Relaxed structures: P6/mmm YSi2(10-11) on P42/mbc SeO2(100)

4 cells of YSi2(10-11) on 2 of SeO2(100), with [1-210] along [010]; the film is strained by +1.4% and −4.7% in the plane and +1.2% along its normal. The learned potential PET-MAD placed the film on the substrate, for up to three pairs of terminations. DFT then relaxed up to 6 Å on each side of the interface, with the rest of the substrate held and the rest of the film rigid, and the same atoms of each slab alone.

The interface (80 O, 40 Se, 40 Si and 20 Y atoms), relaxed in r2SCAN+rVV10:
180
Lattice="0 8.2437 0 -10.1184 0 0 0 0 50.4" pbc="T T F"
O -5.074 2.524 7.6
O -0.015 2.524 7.6
Se -5.07 2.302 9.173
Se -0.011 2.302 9.173
O -8.867 0.961 9.359
O -6.324 0.953 9.373
O -3.808 0.961 9.359
O -1.265 0.953 9.373
O -7.582 3.682 9.531
O -2.523 3.682 9.531
Se -7.59 5.262 9.89
Se -2.531 5.262 9.89
Se -7.603 1.068 10.596
Se -2.543 1.068 10.596
O -8.909 5.241 11.099
O -3.849 5.241 11.099
O -6.307 5.259 11.144
O -1.248 5.259 11.144
O -7.607 7.723 11.056
O -2.547 7.723 11.056
Se -5.069 6.588 11.28
Se -0.01 6.588 11.28
O -5.063 1.466 11.944
O -0.004 1.466 11.944
O -10.108 6.756 12.89
O -5.049 6.756 12.89
Se -5.06 1.723 13.547
Se -0.001 1.723 13.547
O -8.849 3.013 13.608
O -6.328 3.016 13.61
O -3.789 3.013 13.608
O -1.268 3.016 13.61
O -7.589 0.502 13.896
O -2.53 0.502 13.896
Se -7.589 7.13 14.18
Se -2.53 7.13 14.18
Se -7.589 3.008 14.898
Se -2.53 3.008 14.898
O -7.589 4.624 15.183
O -2.53 4.624 15.183
Se -5.059 5.824 15.486
Se 0 5.824 15.486
O -8.854 7.114 15.47
O -6.324 7.114 15.47
O -3.794 7.114 15.47
O -1.265 7.114 15.47
O -5.059 2.704 16.098
O 0 2.704 16.098
O -5.059 5.539 17.103
O 0 5.539 17.103
O -8.854 1.13 17.73
O -6.324 1.13 17.73
O -3.794 1.13 17.73
O -1.265 1.13 17.73
Se -5.059 2.42 17.714
Se 0 2.42 17.714
O -7.589 3.619 18.018
O -2.53 3.619 18.018
Se -7.589 5.236 18.302
Se -2.53 5.236 18.302
Se -7.589 1.114 19.02
Se -2.53 1.114 19.02
O -7.589 7.741 19.305
O -2.53 7.741 19.305
O -8.854 5.252 19.592
O -6.324 5.252 19.592
O -3.794 5.252 19.592
O -1.265 5.252 19.592
Se -5.059 6.542 19.608
Se 0 6.542 19.608
O -5.059 1.418 20.22
O 0 1.418 20.22
O -5.059 6.826 21.224
O 0 6.826 21.224
Se -5.059 1.702 21.836
Se 0 1.702 21.836
O -8.854 2.992 21.852
O -6.324 2.992 21.852
O -3.794 2.992 21.852
O -1.265 2.992 21.852
O -7.589 0.502 22.14
O -2.53 0.502 22.14
Se -7.589 7.13 22.424
Se -2.53 7.13 22.424
Se -7.589 3.008 23.142
Se -2.53 3.008 23.142
O -7.548 4.617 23.43
O -2.54 4.615 23.444
Se -5.058 5.834 23.705
Se -0.004 5.821 23.718
O -8.85 7.106 23.704
O -6.323 7.109 23.721
O -3.792 7.107 23.727
O -1.263 7.11 23.691
O -9.873 2.841 24.231
O -4.678 2.301 24.67
O -5.06 5.499 25.313
O -0.028 5.563 25.327
O -1.391 1.272 25.517
Se -0.191 2.337 25.757
O -8.908 0.97 25.975
O -6.282 1.065 26.208
Se -4.973 2.371 26.263
O -7.448 3.577 26.262
O -2.852 3.76 26.412
Se -7.603 5.173 26.488
Se -2.685 5.367 26.53
O -3.932 1.135 27.085
Se -7.745 1.052 27.239
Se -5.28 6.795 27.648
O -7.701 7.687 27.627
O -8.928 5.088 27.685
O -1.359 5.267 27.765
O -6.351 5.37 27.844
Se -0.018 6.441 27.797
O -3.848 5.717 27.874
Se -2.377 1.387 28.143
O -2.001 8.018 28.257
O -5.261 7.434 29.163
O -10.044 6.509 29.432
Si -3.129 1.692 30.587
Si -8.143 3.708 30.825
Si -3.131 5.761 30.982
Si -8.19 7.961 30.997
Y -5.236 7.827 31.336
Y -0.181 5.81 31.486
Y -0.135 1.689 31.643
Y -5.209 3.767 31.571
Si -2.266 3.695 31.719
Si -7.344 5.809 31.727
Si -2.3 7.896 31.711
Si -7.293 1.719 31.811
Si -5.858 1.711 33.65
Si -0.876 3.753 33.644
Si -5.939 5.827 33.614
Si -0.898 7.882 33.625
Y -8.083 3.767 34.113
Y -3.028 5.825 34.115
Y -8.088 7.881 34.137
Y -3.015 1.703 34.151
Si -0.128 1.686 34.495
Si -5.193 3.793 34.483
Si -0.145 5.832 34.477
Si -5.191 7.863 34.46
Si -8.767 1.701 36.244
Si -3.708 3.762 36.244
Si -8.767 5.823 36.244
Si -3.708 7.884 36.244
Y -5.867 1.702 36.679
Y -0.808 3.762 36.679
Y -5.867 5.823 36.679
Y -0.808 7.884 36.679
Si -2.964 1.702 37.108
Si -8.023 3.763 37.108
Si -2.964 5.824 37.108
Si -8.023 7.885 37.108
Si -1.461 1.698 38.887
Si -6.521 3.759 38.887
Si -1.461 5.82 38.887
Si -6.521 7.881 38.887
Y -8.688 1.7 39.306
Y -3.629 3.761 39.306
Y -8.688 5.822 39.306
Y -3.629 7.883 39.306
Si -5.748 1.698 39.717
Si -0.689 3.759 39.717
Si -5.748 5.82 39.717
Si -0.689 7.881 39.717
Si -4.415 1.694 41.682
Si -9.474 3.755 41.682
Si -4.415 5.816 41.682
Si -9.474 7.877 41.682
Y -1.496 1.698 41.815
Y -6.555 3.759 41.815
Y -1.496 5.82 41.815
Y -6.555 7.881 41.815
Si -8.659 1.696 42.537
Si -3.6 3.757 42.537
Si -8.659 5.818 42.537
Si -3.6 7.879 42.537

The strained slab of P6/mmm YSi2(10-11) alone (40 Si and 20 Y atoms), relaxed in r2SCAN+rVV10:
60
Lattice="0 8.2437 0 -10.1184 0 0 0 0 25.6" pbc="T T F"
Si -3.005 1.545 6.977
Si -8.064 3.606 6.977
Si -3.005 5.667 6.977
Si -8.064 7.728 6.977
Y -0.036 1.545 7.742
Y -5.095 3.606 7.742
Y -0.036 5.667 7.742
Y -5.095 7.728 7.742
Si -7.184 1.545 7.84
Si -2.124 3.606 7.84
Si -7.184 5.667 7.84
Si -2.124 7.728 7.84
Si -5.847 1.545 9.784
Si -0.787 3.605 9.784
Si -5.847 5.666 9.784
Si -0.787 7.727 9.784
Y -2.923 1.545 10.23
Y -7.982 3.605 10.23
Y -2.923 5.666 10.23
Y -7.982 7.727 10.23
Si -0.025 1.544 10.601
Si -5.084 3.605 10.601
Si -0.025 5.666 10.601
Si -5.084 7.727 10.601
Si -8.661 1.543 12.368
Si -3.601 3.604 12.368
Si -8.661 5.665 12.368
Si -3.601 7.726 12.368
Y -5.76 1.543 12.802
Y -0.701 3.604 12.802
Y -5.76 5.665 12.802
Y -0.701 7.726 12.802
Si -2.857 1.544 13.232
Si -7.916 3.604 13.232
Si -2.857 5.665 13.232
Si -7.916 7.726 13.232
Si -1.355 1.54 15.01
Si -6.414 3.601 15.01
Si -1.355 5.662 15.01
Si -6.414 7.723 15.01
Y -8.582 1.542 15.43
Y -3.522 3.603 15.43
Y -8.582 5.664 15.43
Y -3.522 7.725 15.43
Si -5.641 1.54 15.84
Si -0.582 3.601 15.84
Si -5.641 5.662 15.84
Si -0.582 7.723 15.84
Si -4.308 1.536 17.805
Si -9.367 3.597 17.805
Si -4.308 5.658 17.805
Si -9.367 7.719 17.805
Y -1.389 1.54 17.938
Y -6.448 3.601 17.938
Y -1.389 5.662 17.938
Y -6.448 7.723 17.938
Si -8.553 1.538 18.66
Si -3.493 3.599 18.66
Si -8.553 5.66 18.66
Si -3.493 7.721 18.66
